Relaxed structures from a DFT study of gaseous Ru(CO)4(NH3); name: amminetetracarbonylruthenium

They can include metastable forms and fragments. An ion may have rearranged or come apart. Learned potentials proposed many of the starting structures.

The cation of Ru(CO)4(NH3) (4 C, 3 H, 1 N, 4 O and 1 Ru atoms, charge +1, doublet), relaxed in ωB97X-D3(BJ):
13
pbc="F F F"
Ru -0.317 0.25 0.124
C 1.272 1.083 -0.72
O 2.15 1.61 -1.197
C -1.237 1.925 0.383
O -1.766 2.914 0.531
C 0.361 0.358 1.991
O 0.767 0.431 3.041
C -1.325 -0.023 -1.568
O -1.875 -0.167 -2.543
N 0.402 -1.817 0.003
H 0.58 -2.126 -0.95
H -0.281 -2.466 0.391
H 1.268 -1.972 0.514

The anion of Ru(CO)4(NH3) (4 C, 3 H, 1 N, 4 O and 1 Ru atoms, charge -1, doublet), relaxed in ωB97X-D3(BJ):
13
pbc="F F F"
Ru 0.984 0.362 0.773
C 0.785 1.846 -0.377
O 0.528 2.742 -1.07
C 1.47 -0.943 -0.541
O 1.728 -1.735 -1.352
C 1.443 1.33 2.368
O 1.706 1.922 3.331
C -0.531 -0.531 1.443
O -1.546 -1 1.767
N -1.846 -0.925 -1.802
H -1.125 -1.558 -2.133
H -1.335 -0.133 -1.415
H -2.261 -1.378 -0.993
